Relaxed structures: Fm-3m RbF(100) on I41/amd TaBO4(110)

6 cells of RbF(100) on 4 of TaBO4(110), with [001] along [001]; the film is strained by +4.7% and −1.8% in the plane and −0.2% along its normal. The learned potential PET-MAD placed the film on the substrate, for up to three pairs of terminations. DFT then relaxed up to 6 Å on each side of the interface, with the rest of the substrate held and the rest of the film rigid, and the same atoms of each slab alone.

The interface (32 B, 42 F, 128 O, 42 Rb and 32 Ta atoms), relaxed in r2SCAN+rVV10:
276
Lattice="2.9092 4.6516 0 -14.8755 9.3033 0 0 0 50.4" pbc="T T F"
O -1.278 1.042 6.839
O -0.968 3.603 6.828
O -8.716 5.694 6.839
O -3.542 5.694 6.839
O -8.406 8.255 6.828
O -3.233 8.255 6.828
O -10.98 10.346 6.839
O -10.67 12.906 6.828
B -1.131 2.325 7.566
B -8.569 6.976 7.566
B -3.395 6.976 7.566
B -10.833 11.628 7.566
Ta -4.851 4.652 7.822
Ta 0.322 4.652 7.822
Ta -12.289 9.304 7.822
Ta -7.115 9.304 7.822
O -2.373 2.049 8.453
O 0.099 2.61 8.467
O -9.811 6.701 8.453
O -4.637 6.701 8.453
O -7.339 7.262 8.467
O -2.165 7.262 8.467
O -12.075 11.352 8.453
O -9.603 11.913 8.467
O -3.457 4.28 9.17
O 1.716 4.28 9.17
O -6.249 5.027 9.164
O -1.075 5.027 9.164
O -10.895 8.931 9.17
O -5.722 8.932 9.17
O -13.687 9.679 9.164
O -8.513 9.679 9.164
Ta -3.718 2.328 9.919
Ta 1.455 2.328 9.919
Ta -11.156 6.979 9.919
Ta -5.982 6.979 9.919
B -0.001 0.002 9.955
B -7.439 4.653 9.955
B -2.265 4.653 9.955
B -9.703 9.305 9.955
O -0.147 1.224 10.727
O -2.112 3.428 10.721
O -7.585 5.875 10.727
O -2.412 5.875 10.727
O -9.55 8.079 10.721
O -4.376 8.079 10.721
O -9.849 10.527 10.727
O -11.814 12.731 10.721
O -4.699 3.426 11.335
O 0.475 3.426 11.335
O -5.001 5.877 11.333
O 0.172 5.877 11.333
O -12.136 8.077 11.335
O -6.963 8.077 11.335
O -12.439 10.529 11.333
O -7.266 10.529 11.333
Ta -1.132 2.326 12.12
B -4.851 4.652 12.12
B 0.322 4.652 12.12
Ta -8.57 6.977 12.12
Ta -3.396 6.977 12.12
B -12.289 9.303 12.12
B -7.115 9.303 12.12
Ta -10.834 11.629 12.12
O -6.026 4.253 12.905
O -0.853 4.253 12.905
O -3.676 5.05 12.905
O 1.498 5.05 12.905
O -13.464 8.905 12.905
O -8.291 8.905 12.905
O -11.113 9.702 12.905
O -5.94 9.702 12.905
O 0.279 1.928 13.528
O -2.544 2.724 13.528
O -7.158 6.579 13.528
O -1.985 6.579 13.528
O -9.981 7.376 13.528
O -4.808 7.376 13.528
O -9.423 11.231 13.528
O -12.246 12.027 13.528
Ta 0 0 14.313
B -3.719 2.326 14.313
B 1.455 2.326 14.313
Ta -7.438 4.652 14.313
Ta -2.264 4.652 14.313
B -11.157 6.977 14.313
B -5.983 6.977 14.313
Ta -9.702 9.303 14.313
O -3.875 3.557 15.099
O 1.298 3.557 15.099
O -5.827 5.746 15.099
O -0.653 5.746 15.099
O -11.313 8.209 15.099
O -6.139 8.209 15.099
O -13.265 10.398 15.099
O -8.091 10.398 15.099
O -0.976 1.095 15.721
O -1.288 3.557 15.721
O -8.414 5.746 15.721
O -3.24 5.746 15.721
O -8.726 8.209 15.721
O -3.553 8.209 15.721
O -10.678 10.398 15.721
O -10.99 12.86 15.721
B -1.132 2.326 16.506
Ta -4.851 4.652 16.506
Ta 0.322 4.652 16.506
B -8.57 6.977 16.506
B -3.396 6.977 16.506
Ta -12.289 9.303 16.506
Ta -7.115 9.303 16.506
B -10.834 11.629 16.506
O -2.307 1.928 17.292
O 0.043 2.724 17.292
O -9.745 6.579 17.292
O -4.572 6.579 17.292
O -7.395 7.376 17.292
O -2.221 7.376 17.292
O -12.009 11.231 17.292
O -9.659 12.027 17.292
O -3.44 4.253 17.914
O 1.734 4.253 17.914
O -6.262 5.05 17.914
O -1.089 5.05 17.914
O -10.877 8.905 17.914
O -5.704 8.905 17.914
O -13.7 9.702 17.914
O -8.527 9.702 17.914
B 0 0 18.7
Ta -3.719 2.326 18.7
Ta 1.455 2.326 18.7
B -7.438 4.652 18.7
B -2.264 4.652 18.7
Ta -11.157 6.977 18.7
Ta -5.983 6.977 18.7
B -9.702 9.303 18.7
O -0.16 1.233 19.466
O -2.125 3.428 19.499
O -7.577 5.875 19.499
O -2.422 5.883 19.491
O -9.542 8.07 19.466
O -4.37 8.072 19.491
O -9.855 10.529 19.498
O -11.813 12.729 19.498
O -4.704 3.428 20.101
O 0.463 3.416 20.09
O -4.998 5.875 20.101
O 0.149 5.871 20.106
O -12.133 8.077 20.122
O -6.942 8.084 20.106
O -12.443 10.529 20.122
O -7.256 10.54 20.09
Ta -1.128 2.281 20.89
B 0.366 4.636 20.872
B -4.851 4.652 20.856
Ta -8.574 7.022 20.889
Ta -3.396 6.978 20.88
B -12.288 9.303 20.891
B -7.158 9.319 20.872
Ta -10.834 11.629 20.948
O 1.543 5.017 21.616
O -8.336 8.938 21.616
O -0.849 4.247 21.68
O -6.04 4.271 21.656
O -3.662 5.032 21.656
O -13.458 8.92 21.705
O -11.119 9.688 21.706
O -5.944 9.709 21.68
O 0.212 1.989 22.309
O -9.914 7.316 22.308
O -2.493 2.605 22.395
O -7.209 6.699 22.394
O -2.041 6.693 22.361
O -4.752 7.263 22.36
O -9.445 11.294 22.364
O -12.223 11.965 22.363
Ta -2.245 4.648 22.956
Ta -4.548 9.308 22.956
Ta -14.79 9.292 23.107
Ta -9.785 9.316 23.108
B -3.726 2.345 23.241
B 1.383 2.45 23.199
B -5.976 6.959 23.24
B -8.175 11.506 23.198
O 1.375 3.767 23.855
O -8.164 10.19 23.854
O -3.563 3.636 24.004
O -6.138 5.669 24.003
O -1 5.721 24.022
O -5.794 8.235 24.02
O -10.993 8.019 24.051
O -13.584 10.589 24.052
F -10.562 10.291 24.636
F -11.098 12.966 24.629
Rb 0.64 5.944 26.3
Rb -7.383 8.009 26.321
Rb -8.748 11.59 26.336
Rb -12.88 11.655 26.332
Rb -6.653 4.278 26.657
Rb -2.983 5.029 26.663
F -0.487 3.398 26.777
F -9.17 5.908 26.775
F -5.2 6.618 26.94
F -1.53 7.342 26.944
F -12.636 11.188 29.271
F -8.974 12.075 29.271
Rb -0.479 3.498 29.415
F 1.161 5.702 29.427
Rb -9.163 5.811 29.416
F -7.894 8.259 29.423
F -6.78 4.306 29.518
F -2.86 5.007 29.52
Rb -5.297 6.611 29.527
Rb -1.429 7.35 29.529
Rb -14.257 8.964 29.497
Rb -10.264 9.648 29.498
Rb -1.829 1.166 32.245
F -4.309 2.717 32.245
F -0.375 3.492 32.245
Rb -6.788 4.267 32.245
Rb -2.854 5.043 32.245
F -9.267 5.818 32.245
F -5.333 6.593 32.245
Rb -11.746 7.368 32.245
Rb -7.812 8.144 32.245
F -14.226 8.919 32.245
F -10.292 9.694 32.245
Rb -12.771 11.245 32.245
F -1.829 1.166 35.032
Rb -4.309 2.717 35.032
Rb -0.375 3.492 35.032
F -6.788 4.267 35.032
F -2.854 5.043 35.032
Rb -9.267 5.818 35.032
Rb -5.333 6.593 35.032
F -11.746 7.368 35.032
F -7.812 8.144 35.032
Rb -14.226 8.919 35.032
Rb -10.292 9.694 35.032
F -12.771 11.245 35.032
Rb -1.829 1.166 37.821
F -4.309 2.717 37.821
F -0.375 3.492 37.821
Rb -6.788 4.267 37.821
Rb -2.854 5.043 37.821
F -9.267 5.818 37.821
F -5.333 6.593 37.821
Rb -11.746 7.368 37.821
Rb -7.812 8.144 37.821
F -14.226 8.919 37.821
F -10.292 9.694 37.821
Rb -12.771 11.245 37.821
F -1.833 1.175 40.637
Rb -4.299 2.725 40.606
Rb -0.365 3.5 40.606
F -6.791 4.276 40.637
F -2.857 5.051 40.637
Rb -9.257 5.826 40.606
Rb -5.324 6.601 40.606
F -11.75 7.377 40.637
F -7.816 8.152 40.637
Rb -14.216 8.927 40.606
Rb -10.282 9.702 40.606
F -12.774 11.253 40.637
F -4.31 2.717 43.348
F -0.376 3.493 43.348
F -9.268 5.818 43.348
F -5.335 6.594 43.348
F -14.227 8.919 43.348
F -10.293 9.695 43.348
Rb -1.83 1.167 43.4
Rb -6.788 4.269 43.4
Rb -2.854 5.044 43.4
Rb -11.747 7.37 43.4
Rb -7.813 8.145 43.4
Rb -12.771 11.246 43.4

The strained slab of Fm-3m RbF(100) alone (42 F and 42 Rb atoms), relaxed in r2SCAN+rVV10:
84
Lattice="2.9092 4.6516 0 -14.8755 9.3033 0 0 0 30.24" pbc="T T F"
Rb -1.813 1.179 6.751
F -4.294 2.73 6.804
F -0.36 3.506 6.804
Rb -6.772 4.28 6.751
Rb -2.838 5.056 6.751
F -9.253 5.832 6.804
F -5.319 6.607 6.804
Rb -11.731 7.381 6.751
Rb -7.797 8.157 6.751
F -14.211 8.933 6.804
F -10.277 9.708 6.804
Rb -12.755 11.258 6.751
F -1.816 1.181 9.52
F -6.774 4.282 9.52
F -2.84 5.057 9.52
F -11.733 7.383 9.52
F -7.799 8.158 9.52
F -12.757 11.259 9.52
Rb -4.292 2.729 9.551
Rb -0.359 3.505 9.551
Rb -9.251 5.83 9.551
Rb -5.317 6.606 9.551
Rb -14.209 8.931 9.551
Rb -10.275 9.707 9.551
Rb -1.812 1.178 12.334
F -4.292 2.728 12.334
F -0.358 3.504 12.334
Rb -6.771 4.279 12.334
Rb -2.837 5.054 12.334
F -9.25 5.829 12.334
F -5.316 6.605 12.334
Rb -11.729 7.38 12.334
Rb -7.795 8.155 12.334
F -14.208 8.93 12.334
F -10.275 9.706 12.334
Rb -12.754 11.256 12.334
F -1.812 1.178 15.122
Rb -4.292 2.728 15.122
Rb -0.358 3.504 15.122
F -6.771 4.279 15.122
F -2.837 5.054 15.122
Rb -9.25 5.829 15.122
Rb -5.316 6.605 15.122
F -11.729 7.38 15.122
F -7.795 8.155 15.122
Rb -14.208 8.93 15.122
Rb -10.275 9.706 15.122
F -12.754 11.256 15.122
Rb -1.812 1.178 17.909
F -4.292 2.728 17.909
F -0.358 3.504 17.909
Rb -6.771 4.279 17.909
Rb -2.837 5.054 17.909
F -9.25 5.829 17.909
F -5.316 6.605 17.909
Rb -11.729 7.38 17.909
Rb -7.795 8.155 17.909
F -14.208 8.93 17.909
F -10.275 9.706 17.909
Rb -12.754 11.256 17.909
F -1.816 1.186 20.726
Rb -4.282 2.736 20.695
Rb -0.348 3.512 20.695
F -6.774 4.287 20.726
F -2.84 5.063 20.726
Rb -9.24 5.837 20.695
Rb -5.306 6.613 20.695
F -11.732 7.388 20.726
F -7.799 8.164 20.726
Rb -14.199 8.938 20.695
Rb -10.265 9.714 20.695
F -12.757 11.265 20.726
F -4.293 2.729 23.437
F -0.359 3.504 23.437
F -9.251 5.83 23.437
F -5.318 6.605 23.437
F -14.21 8.931 23.437
F -10.276 9.706 23.437
Rb -1.813 1.179 23.489
Rb -6.771 4.28 23.489
Rb -2.837 5.055 23.489
Rb -11.73 7.381 23.489
Rb -7.796 8.156 23.489
Rb -12.754 11.257 23.489
